Relaxed crystal structures

Na8BeAl4Si7O24Cl2 (P-4), relaxed in r2SCAN:
{"group": "P-4", "cell": {"a": 8.821, "c": 8.88}, "sites": [["Na", "4h", 0.1793, 0.2969, 0.0614], ["Na", "4h", 0.182, 0.6738, 0.4304], ["Be", "1a", 0, 0, 0], ["Al", "4h", 0.2482, 0.4998, 0.749], ["Si", "1b", 0, 0, 0.5], ["Si", "1c", 0.5, 0.5, 0], ["Si", "1d", 0.5, 0.5, 0.5], ["Si", "4h", 0.0056, 0.2407, 0.7536], ["O", "4h", 0.052, 0.8577, 0.6028], ["O", "4h", 0.0564, 0.139, 0.892], ["O", "4h", 0.1388, 0.6558, 0.7979], ["O", "4h", 0.1453, 0.3417, 0.6898], ["O", "4h", 0.3557, 0.4433, 0.9021], ["O", "4h", 0.3579, 0.5599, 0.5983], ["Cl", "2g", 0, 0.5, 0.2465]]}

NaLiSi2O5·2H2O (C2/c), relaxed in r2SCAN:
{"group": "C2/c", "cell": {"a": 14.35, "b": 8.283, "c": 5.031, "beta": 97.24}, "sites": [["Na", "4e", 0, 0.6416, 0.25], ["Li", "4e", 0, 0.0079, 0.25], ["H", "8f", 0.0847, 0.3051, 0.2692], ["H", "8f", 0.1566, 0.3967, 0.4733], ["Si", "8f", 0.1862, 0.0977, 0.0606], ["O", "4c", 0.25, 0.25, 0], ["O", "8f", 0.0761, 0.1299, 0.0131], ["O", "8f", 0.0905, 0.3916, 0.4021], ["O", "8f", 0.2199, 0.0498, 0.3754]]}

Ag4SiO4 (P42/n), relaxed in PBEsol:
{"group": "P4_2/n", "origin": 2, "cell": {"a": 7.394, "c": 4.649}, "sites": [["Ag", "8g", 0.0784, 0.64, 0.2047], ["Si", "2a", 0.25, 0.25, 0.25], ["O", "8g", 0.078, 0.1848, 0.0504]]}
